Relaxed structures: Pt2Ge on InAlP2(110)

The contact is strained to fit the semiconductor's face, in one or more orientations, and the learned potential PET-MAD chose the terminations. DFT then relaxed each cell, with the semiconductor's middle held.

A periodic cell with two interfaces (Al28Ge32In29P56Pt67), relaxed in r2SCAN:
212
Lattice="4.0118 5.692 0 -12.0354 5.692 0 -3.4046 -1.8931 45.6762" pbc="T T T"
In -6.018 2.846 0
In -2.006 2.846 0
In 2.006 2.846 0
P -8.024 4.398 0
P -4.012 4.398 0
P 0 4.398 0
In -6.018 8.538 0
P -8.024 10.09 0
P -2.006 1.294 2.006
Al -12.035 5.692 2.006
Al -8.024 5.692 2.006
Al -4.012 5.692 2.006
Al 0 5.692 2.006
P -10.029 6.986 2.006
P -6.018 6.986 2.006
P -2.006 6.986 2.006
In -6.018 2.846 4.012
In -2.006 2.846 4.012
P -8.024 4.398 4.012
P -4.012 4.398 4.012
P 0 4.398 4.012
In -10.029 8.538 4.012
In -6.018 8.538 4.012
P -8.024 10.09 4.012
P -2.006 1.294 6.018
Al -12.035 5.692 6.018
Al -8.024 5.692 6.018
Al -4.012 5.692 6.018
Al 0 5.692 6.018
P -10.029 6.986 6.018
P -6.018 6.986 6.018
P -2.006 6.986 6.018
In -2.023 2.841 8.003
P -4.035 4.349 7.957
P -7.994 4.366 7.958
P -0.006 4.384 8.039
In -10.016 8.524 8.047
In -6.055 8.631 7.955
P -8.068 10.163 8.082
In -6.021 2.747 8.161
Al -7.829 5.624 9.945
P -5.926 7.024 9.86
Al -4.016 5.597 9.979
P -2.141 1.302 10.087
P -9.968 6.851 10.088
Al -0.148 5.528 10.151
Al -12.111 5.564 10.269
P -2.067 6.943 10.278
P -2.234 3.078 11.474
P -10.117 8.463 11.628
Pt -4.367 3.979 11.706
P -6.912 4.202 11.685
Pt -0.1 3.806 11.876
In -6.122 8.1 12.114
Pt -8.33 9.797 12.22
Pt -6.297 2.1 12.485
Pt -8.75 6.903 12.63
In 1.644 5.806 12.809
Pt -8.643 4.217 13.349
Pt -6.221 5.615 13.347
Pt -1.012 5.466 13.745
In -3.64 5.69 13.749
Pt -2.646 2.736 13.772
In -10.985 6.02 13.838
P -4.767 1.964 14.35
Pt -7.069 9.006 14.592
Ge -7.791 6.727 14.917
Pt -6.315 3.478 15.132
Pt 2.779 5.062 15.219
Ge 0.422 4.105 15.259
Ge -4.693 8.584 15.437
Ge -2.469 1.359 15.886
Pt 0.244 1.785 15.937
Pt -5.29 6.296 15.939
Pt -0.751 6.17 16.428
Pt -1.758 3.502 16.694
Pt -8.154 5.095 16.667
Ge -3.235 5.561 17.092
Ge -5.464 2.868 17.295
Ge -9.998 6.692 17.292
Pt -6.359 8.688 17.273
Ge -8.437 10.149 17.374
Ge -7.19 6.537 18.469
Ge 0.096 5.247 18.607
Pt 0.455 2.78 18.689
Pt -3.74 3.792 18.733
Pt -4.796 6.577 18.873
Pt -8.866 8.272 18.861
Ge -1.877 2.201 18.956
Pt -1.95 6.8 18.964
Pt -6.588 4.192 19.078
Pt -10.798 5.219 19.117
Ge -8.931 3.546 19.17
Pt -1.568 -0.261 19.42
Pt -1.431 4.377 20.369
Pt -3.626 1.282 20.55
Pt -8.551 5.909 20.668
Pt -6.675 8.082 20.737
Ge -10.733 7.087 20.81
Ge -5.262 3.008 20.864
Ge -3.38 5.715 20.885
Pt -7.786 2.521 21.14
Ge -8.478 9.658 21.168
Pt 1.062 3.891 21.442
Pt -5.804 5.508 21.533
Pt -1.176 1.854 21.633
Pt -3.245 3.675 22.502
Pt -10.437 4.676 22.473
Ge -7.826 4.533 22.704
Pt -0.969 5.828 22.767
Ge -5.76 7.846 23.047
Ge -2.52 0.407 23.057
Pt -8.098 7.01 23.217
Pt -5.921 2.989 23.251
Pt -10.896 7.37 23.297
Ge -0.68 3.473 23.403
Pt -3.782 6.374 23.367
Pt -9.086 9.834 23.568
Ge -4.198 4.068 24.837
Ge -11.2 5.363 24.764
Pt -3.88 1.574 24.914
Pt -8.792 4.702 24.944
Pt -6.051 5.598 24.874
Ge -1.958 5.999 25.085
Pt -6.879 8.597 25.229
Pt -1.191 0.843 25.38
Ge -9.106 7.542 25.382
Pt 1.049 3.482 25.472
Pt -7.311 2.29 25.604
Pt -1.755 3.6 25.589
Ge -5.371 7.217 26.582
Ge -7.182 4.541 26.756
Ge -13.338 4.594 26.911
Pt -9.876 6.061 27.196
Pt -3.786 3.178 27.27
Ge -11.772 7.666 27.282
Ge -4.398 0.829 27.352
Pt -2.685 5.725 27.762
Pt -11.249 3.788 27.93
Pt -1.903 1.023 28.106
Pt -6.394 2.693 28.223
Pt 0.544 4.344 28.238
Ge -8.54 7.575 28.581
Ge -1.737 3.58 28.705
Al -4.878 4.615 28.98
Pt -4.983 7.077 28.954
Pt -7.395 5.358 29.064
Al -12.103 5.633 29.442
Ge -9.298 3.848 29.464
Pt -10.707 7.698 29.909
Al -6.691 1.098 30.183
Al -3.272 0.143 30.278
Pt -4.561 2.413 30.33
Pt -1.592 1.977 30.697
P -8.665 6.485 30.86
Pt -8.585 2.454 31.446
Pt -1.349 4.77 31.405
Pt -10.525 5.148 31.354
Pt -4.174 5.234 31.42
In -6.605 4.201 31.538
Pt -13.299 4.656 31.539
P 0.678 3.513 31.676
P -11.532 3.117 31.892
P -3.15 3.256 31.971
In -5.481 0.836 33.407
In -1.309 0.88 33.388
In -5.402 6.412 33.545
P -7.433 2.509 33.596
In -9.522 6.467 33.589
P -11.402 8.207 33.672
P -3.4 2.316 33.908
P -7.444 7.949 33.899
Al -7.428 3.756 35.631
Al 0.621 3.866 35.644
P -13.404 5.123 35.552
P -1.408 5.114 35.581
Al -11.468 3.766 35.724
P -9.452 5.017 35.653
P -5.403 5.035 35.677
Al -3.381 3.798 35.757
In -5.415 0.937 37.625
In -1.371 0.934 37.613
In -9.441 6.627 37.634
In -5.408 6.636 37.644
P -11.421 8.214 37.624
P -7.417 2.491 37.652
P -3.389 2.464 37.7
P -7.429 8.16 37.694
Al -11.428 3.799 39.659
Al -7.416 3.799 39.659
Al -3.405 3.799 39.659
Al 0.607 3.799 39.659
P -13.434 5.093 39.659
P -9.422 5.093 39.659
P -5.41 5.093 39.659
P -1.399 5.093 39.659
In -5.41 0.953 41.664
In -1.399 0.953 41.664
P -11.428 2.505 41.664
P -7.416 2.505 41.664
P -3.405 2.505 41.664
In -9.422 6.645 41.664
In -5.41 6.645 41.664
P -11.428 8.197 41.664
P -5.41 -0.599 43.67
Al -11.428 3.799 43.67
Al -7.416 3.799 43.67
Al -3.405 3.799 43.67
Al 0.607 3.799 43.67
P -13.434 5.093 43.67
P -9.422 5.093 43.67
P -5.41 5.093 43.67

A periodic cell with two interfaces (Al25Ge31In28P52Pt65), relaxed in r2SCAN:
201
Lattice="4.0118 5.692 0 -12.0354 5.692 0 -4.9916 -0.8435 43.1174" pbc="T T T"
In -6.018 2.846 0
In -2.006 2.846 0
In 2.006 2.846 0
P -8.024 4.398 0
P -4.012 4.398 0
P 0 4.398 0
In -6.018 8.538 0
P -8.024 10.09 0
P -2.006 1.294 2.006
Al -12.035 5.692 2.006
Al -8.024 5.692 2.006
Al -4.012 5.692 2.006
Al 0 5.692 2.006
P -10.029 6.986 2.006
P -6.018 6.986 2.006
P -2.006 6.986 2.006
In -6.018 2.846 4.012
In -2.006 2.846 4.012
P -8.024 4.398 4.012
P -4.012 4.398 4.012
P 0 4.398 4.012
In -10.029 8.538 4.012
In -6.018 8.538 4.012
P -8.024 10.09 4.012
P -2.006 1.294 6.018
Al -12.035 5.692 6.018
Al -8.024 5.692 6.018
Al -4.012 5.692 6.018
Al 0 5.692 6.018
P -10.029 6.986 6.018
P -6.018 6.986 6.018
P -2.006 6.986 6.018
In -6.025 2.867 7.995
P -3.974 4.379 7.984
P 0.001 4.384 7.966
In -10.01 8.537 8.048
P -8.016 10.097 7.993
In -1.979 2.808 8.067
P -8.009 4.425 8.073
In -5.997 8.541 8.066
Al 0.007 5.644 9.965
Al -12.014 5.752 9.957
Al -8.049 5.683 10.133
P -10.009 7.01 10.061
P -2.052 1.294 10.182
P -6.088 7.113 10.201
P -1.81 7.245 10.193
Al -4.016 4.981 10.26
Pt -3.925 7.17 11.278
P -4.96 3.152 11.4
Pt -2.53 3.264 11.542
P -0.281 4.022 11.621
Pt -6.067 8.86 11.794
P -8.14 10.059 11.859
P -8.32 4.656 12.313
In -10.089 8.345 12.295
Pt -1.37 0.677 12.505
Pt -6.627 3.215 13.096
In -2.57 5.475 13.135
In -5.836 6.254 13.168
Pt 0.202 5.171 13.569
In -3.695 2.183 13.809
Al -10.545 4.732 13.78
Pt -8.607 6.456 13.877
Pt -11.364 7.017 14.417
Ge -1.486 0.159 14.927
Ge -4.17 8.41 14.943
Pt -6.707 8.275 14.976
Pt -4.932 4.334 15.084
Ge -0.348 3.462 15.18
Pt -9.478 9 15.237
Pt -2.029 7.026 15.252
Ge -7.054 5.615 15.764
Pt -2.26 2.427 16.264
Pt -9.202 4.533 16.334
Pt 0.533 5.408 16.333
Ge -2.978 5.102 16.522
Ge -10.058 6.943 16.553
Pt -5.051 6.646 16.75
Ge -4.773 2.667 16.967
Ge -7.748 9.422 16.964
Pt -2.561 7.114 18.079
Pt -11.259 5.733 18.236
Pt -1.403 4.343 18.311
Ge -1.115 1.699 18.418
Ge -8.285 3.155 18.383
Pt -9.327 8.284 18.492
Pt -3.583 1.196 18.644
Ge 1.089 4.363 18.551
Pt -8.331 5.656 18.69
Pt -6.55 8.049 18.77
Pt -4.093 4.025 18.927
Ge -5.906 5.606 18.876
Pt -13.28 5.401 20.13
Pt -6.422 3.344 20.214
Pt -4.151 6.725 20.316
Pt -11.421 7.803 20.265
Ge -2.368 5.046 20.61
Ge -7.676 9.25 20.634
Ge -9.441 6.442 20.731
Ge -4.562 1.885 20.823
Pt -2.117 2.486 20.777
Pt -9.199 3.85 20.779
Pt 0.094 5.022 20.837
Pt -6.74 6.069 21.21
Pt -4.293 4.226 22.07
Pt -9.477 8.56 22.29
Pt -11.598 5.576 22.388
Ge -7.247 3.888 22.505
Ge -14.146 5.331 22.649
Pt -2.41 6.954 22.564
Ge -12.066 8.063 22.624
Ge -4.901 6.69 22.805
Pt -6.659 8.421 22.827
Pt -1.573 4.218 22.946
Pt -8.849 5.763 23.017
Pt -3.658 1.494 23.091
Pt -5.72 3.48 24.388
Pt -6.592 6.212 24.643
Pt -1.578 1.967 24.745
Ge -3.337 3.877 24.661
Pt -10.766 7.521 24.685
Ge -8.369 7.895 24.693
Pt -8.641 3.506 24.771
Pt -12.946 4.587 24.785
Ge -10.565 5.025 24.798
Pt 0.29 4.941 24.893
Ge -5.382 1.027 24.977
Pt -3.798 6.367 25.063
Ge -6.991 4.516 26.418
Ge -5.619 7.719 26.445
Ge -12.117 8.677 26.417
Ge -14.009 6.01 26.527
Pt -9.118 6.062 26.6
Pt -2.064 4.638 26.722
Pt -5.75 2.444 27.005
Pt -7.948 8.667 27.081
Pt -3.914 6.477 27.829
Ge -3.531 3 27.853
Ge -10.967 5.058 27.926
Pt -10.421 9.547 27.888
Pt -3.956 0.536 27.986
Pt -6.738 6.36 28.172
Pt -0.892 3.059 28.769
Pt -13.088 6.021 28.812
Ge -7.198 2.845 29.001
Pt -8.723 4.787 29.151
Pt -5.207 4.444 29.304
In -9.296 7.473 29.384
In -2.2 5.391 29.65
Pt -11.045 3.247 29.803
Pt -3.187 2.842 30.318
In -11.136 10.035 30.487
P -12.422 4.825 30.771
In -5.944 6.598 30.752
Pt -11.646 7.248 30.854
P -9.011 3.496 31.042
Pt -7.193 1.801 31.29
P -5.274 3.189 31.281
Pt -4.517 0.666 31.653
P -1.563 2.386 31.822
P -10.873 6.342 32.927
Al -1.422 4.523 32.987
Al -9.028 4.858 33.038
P -7.022 6.08 33.03
P -14.642 6.505 32.958
P -3.31 5.958 33.106
Al -5.222 4.611 33.247
Al -12.797 4.981 33.157
In -7.107 1.898 35.04
In -6.982 7.665 35.034
P -12.974 3.579 35.072
P -9.023 3.569 35.064
In -10.965 7.713 35.057
P -12.96 9.292 35.121
In -2.946 2.054 35.163
P -5.066 3.396 35.22
Al -13.015 4.848 37.1
Al -9.003 4.848 37.1
Al -4.992 4.848 37.1
Al -0.98 4.848 37.1
P -15.021 6.143 37.1
P -11.009 6.143 37.1
P -6.998 6.143 37.1
P -2.986 6.143 37.1
In -6.998 2.002 39.106
In -2.986 2.002 39.106
P -13.015 3.554 39.106
P -9.003 3.554 39.106
P -4.992 3.554 39.106
In -11.009 7.694 39.106
In -6.998 7.694 39.106
P -13.015 9.246 39.106
P -6.998 0.451 41.111
Al -13.015 4.848 41.111
Al -9.003 4.848 41.111
Al -4.992 4.848 41.111
Al -0.98 4.848 41.111
P -15.021 6.143 41.111
P -11.009 6.143 41.111
P -6.998 6.143 41.111

A periodic cell with two interfaces (Al35Ge40In35P69Pt81), relaxed in r2SCAN:
260
Lattice="-8.0236 5.692 0 -4.0118 -11.384 0 -3.3536 -1.9873 44.9513" pbc="T T T"
In -6.018 -8.538 0
P -8.024 -6.986 0
P -4.012 -6.986 0
In -10.03 -2.846 0
In -6.018 -2.846 0
In -2.006 -2.846 0
P -8.024 -1.294 0
P -4.012 -1.294 0
In -6.018 2.846 0
P -8.024 4.398 0
P -6.018 -10.09 2.006
Al -12.035 -5.692 2.006
Al -8.024 -5.692 2.006
Al -4.012 -5.692 2.006
P -10.03 -4.398 2.006
P -6.018 -4.398 2.006
P -2.006 -4.398 2.006
Al -8.024 0 2.006
Al -4.012 0 2.006
P -6.018 1.294 2.006
In -6.018 -8.538 4.012
P -8.024 -6.986 4.012
P -4.012 -6.986 4.012
In -10.03 -2.846 4.012
In -6.018 -2.846 4.012
In -2.006 -2.846 4.012
P -8.024 -1.294 4.012
P -4.012 -1.294 4.012
In -6.018 2.846 4.012
P -8.024 4.398 4.012
P -6.018 -10.09 6.018
Al -12.035 -5.692 6.018
Al -8.024 -5.692 6.018
Al -4.012 -5.692 6.018
P -10.03 -4.398 6.018
P -6.018 -4.398 6.018
P -2.006 -4.398 6.018
Al -8.024 0 6.018
Al -4.012 0 6.018
P -6.018 1.294 6.018
In -6.045 -8.468 7.936
P -3.991 -7.021 7.939
P -8.061 -6.985 8.006
P -4.002 -1.359 7.981
P -8.014 -1.3 8.032
P -8.005 4.375 8.018
In -9.994 -2.869 8.052
In -6.029 -2.866 8.07
In -1.983 -2.886 8.08
In -6.013 2.792 8.11
P -6.054 -10.051 9.855
Al -4.053 -5.715 9.884
Al -12.048 -5.592 9.926
Al -8.042 -5.74 10.025
Al -3.994 -0.066 9.954
P -9.994 -4.382 10.09
P -6.043 -4.425 10.117
Al -7.976 -0.051 10.069
P -10.028 1.208 10.071
P -5.97 1.234 10.13
P -3.806 -7.211 11.722
P -8.415 4.527 11.94
In -6.314 -8.883 12.089
P -8.081 -6.979 12.094
P -3.817 -1.242 12.085
P -7.904 -1.151 12.207
In -9.741 -3.032 12.297
In -2.006 -3.298 12.361
In -6.052 -3.825 12.634
In -5.957 1.83 12.705
Pt -10.291 -6.836 12.865
P -2.14 -0.005 12.891
P -3.97 -5.56 13.118
Pt -5.795 -1.173 13.371
Pt -8.218 0.563 13.736
Pt -4.718 -7.732 13.868
Pt -7.941 -5.505 13.889
Pt -10.473 -4.512 14.436
Al -8.14 4.174 14.447
P -4.059 1.446 14.7
Al -10.439 0.207 14.894
Al -4.272 -2.318 15.088
Pt -9.942 2.669 15.07
Pt -2.167 0.009 15.205
P -4.504 -9.552 15.293
Pt -6.528 -3.576 15.293
Al -5.958 -6.057 15.37
Al -9.518 -6.799 15.518
Ge -8.927 -3.094 15.587
Pt -4.95 -0.2 16.038
Ge -7.381 0.246 16.017
Pt -7.259 2.667 16.293
Pt -4.209 -7.579 16.512
Pt -11.725 -5.823 16.524
Pt -4.123 -4.486 16.461
Pt -8.496 -8.791 16.64
Pt -9.435 -1.015 16.757
Pt -7.703 -6.219 17.376
Pt -6.731 -1.82 17.447
Ge -9.572 4.127 17.384
Ge -6.246 -8.334 17.716
Pt -9.548 1.691 17.654
Pt -6.972 -10.939 17.838
Ge -6.296 -4.246 17.843
Pt -8.838 -3.426 18.12
Ge -10.082 -5.498 18.238
Ge -10.113 -8.856 18.551
Ge -11.168 -2.198 18.689
Ge -4.793 -1.062 18.671
Ge -3.67 -4.391 18.893
Ge -8.93 -0.161 19.218
Pt -12.559 -5.887 19.283
Ge -7.541 -6.738 19.981
Pt -5.476 -8.038 20.118
Pt -4.985 0.946 20.12
Pt -7.894 1.902 20.133
Ge -6.562 -10.199 20.206
Pt -10.014 -6.968 20.165
Pt -5.871 -4.924 20.239
Pt -6.973 -1.187 20.215
Pt -10.478 -3.988 20.3
Pt -11.053 -0.479 20.433
Ge -9.678 3.599 20.445
Ge -7.981 -3.406 20.525
Pt -4.033 -2.575 20.455
Pt -12.68 -4.659 21.835
Pt -8.082 -8.35 21.893
Pt -8.15 -5.38 22.133
Pt -9.343 -1.974 22.095
Pt -2.959 -0.522 22.08
Pt -10.041 1.612 22.1
Ge -6.336 2.231 22.135
Ge -11.739 -2.386 22.152
Ge -5.401 -0.816 22.236
Ge -4.376 -4.589 22.318
Pt -12.234 -7.529 22.44
Ge -10.546 -5.665 22.462
Pt -6.404 -3.074 22.492
Pt -5.746 -6.713 22.633
Pt -7.686 0.215 22.639
Pt -8.475 -10.375 23.893
Pt -3.593 -2.522 24.015
Ge -6.901 -8.364 24.144
Pt -10.695 -0.335 24.078
Pt -9.242 -7.045 24.192
Pt -9.714 -3.839 24.21
Ge -6.279 -11.717 24.429
Ge -8.48 -1.582 24.392
Pt -12.464 -2.837 24.455
Ge -9.514 1.89 24.538
Pt -11.933 -5.729 24.579
Ge -7.645 -5.14 24.626
Pt -5.289 -4.722 24.618
Pt -6.111 -1.277 24.633
Pt -7.122 2.208 24.551
Ge -4.087 -6.522 26.042
Pt -8.141 -8.715 26.226
Ge -5.43 0.596 26.177
Ge -10.408 -7.508 26.428
Ge -11.176 -4.055 26.42
Ge -4.529 -3.062 26.371
Pt -9.802 -1.948 26.434
Pt -8.855 3.615 26.444
Pt -5.66 -10.154 26.516
Pt -7.021 -3.263 26.504
Pt -3.429 -0.934 26.541
Pt -7.84 0.166 26.571
Pt -6.462 -6.53 26.683
Pt -9.132 -5.41 26.657
Pt -10.565 1.019 26.756
Pt -12.297 -2.386 27.995
Pt -5.719 -1.052 28.138
Ge -6.679 -8.541 28.177
Pt -11.716 -5.814 28.246
Ge -8.082 -1.767 28.183
Ge -8.622 1.877 28.164
Pt -10.133 -9.373 28.271
Pt -5.012 -4.693 28.305
Ge -7.408 -4.912 28.393
Ge -6.028 -12.255 28.555
Ge -10.887 0.553 29.303
Ge -10.536 -7.389 29.622
Ge -10.638 -2.851 29.647
Ge -4.671 -2.684 29.598
Pt -9.312 -5.263 29.748
Ge -8.811 -10.85 29.818
Pt -6.487 -10.315 29.986
Pt -8.216 -8.149 30.038
Pt -8.371 -2.7 30.414
Pt -9.375 1.991 30.423
Pt -4.424 -6.64 30.485
Pt -11.85 -4.553 30.903
Pt -2.918 -1.609 30.913
Pt -5.975 -1.249 31.113
Pt -10.591 -9.626 31.151
P -6.633 -7.029 31.208
In -8.535 -0.304 31.354
Pt -11.983 -7.219 31.534
Pt -7.332 -4.91 31.576
P -12.48 -2.743 32.095
In -9.853 -5.611 32.457
P -6.903 -2.856 32.528
Pt -6.758 -8.852 32.62
In -13.753 -5.616 32.739
In -4.85 -4.962 32.771
P -3.169 -3.007 32.803
In -8.833 -10.53 32.949
Pt -10.878 -1.322 32.912
P -11.754 -8.892 33.058
Pt -9.544 1.133 33.361
Al -7.275 -7.749 34.73
P -9.282 -0.765 34.7
P -9.342 -6.45 34.825
Al -7.229 -2.008 34.786
P -5.265 -0.677 34.936
P -5.433 -6.223 34.981
Al -3.27 -2.001 34.999
Al -11.339 -7.704 35.088
P -13.319 -6.408 35.093
Al -11.51 -1.803 35.172
In -9.325 -4.871 36.849
In -9.304 -10.528 36.939
P -7.373 -8.895 36.88
P -11.348 -3.31 36.949
P -7.392 -3.22 36.867
In -9.383 0.798 36.853
P -11.361 -9.062 37
In -13.433 -4.763 36.975
In -5.405 -4.759 36.998
P -11.363 2.37 36.962
Al -11.377 -7.679 38.934
Al -7.365 -7.679 38.934
P -13.383 -6.385 38.934
P -9.371 -6.385 38.934
P -5.359 -6.385 38.934
Al -11.377 -1.987 38.934
Al -7.365 -1.987 38.934
Al -3.354 -1.987 38.934
P -9.371 -0.693 38.934
P -5.359 -0.693 38.934
In -9.371 -10.525 40.94
P -11.377 -8.973 40.94
P -7.365 -8.973 40.94
In -13.383 -4.833 40.94
In -9.371 -4.833 40.94
In -5.359 -4.833 40.94
P -11.377 -3.281 40.94
P -7.365 -3.281 40.94
In -9.371 0.859 40.94
P -11.377 2.411 40.94
Al -11.377 -7.679 42.945
Al -7.365 -7.679 42.945
P -13.383 -6.385 42.945
P -9.371 -6.385 42.945
P -5.359 -6.385 42.945
Al -11.377 -1.987 42.945
Al -7.365 -1.987 42.945
Al -3.354 -1.987 42.945
P -9.371 -0.693 42.945
P -5.359 -0.693 42.945
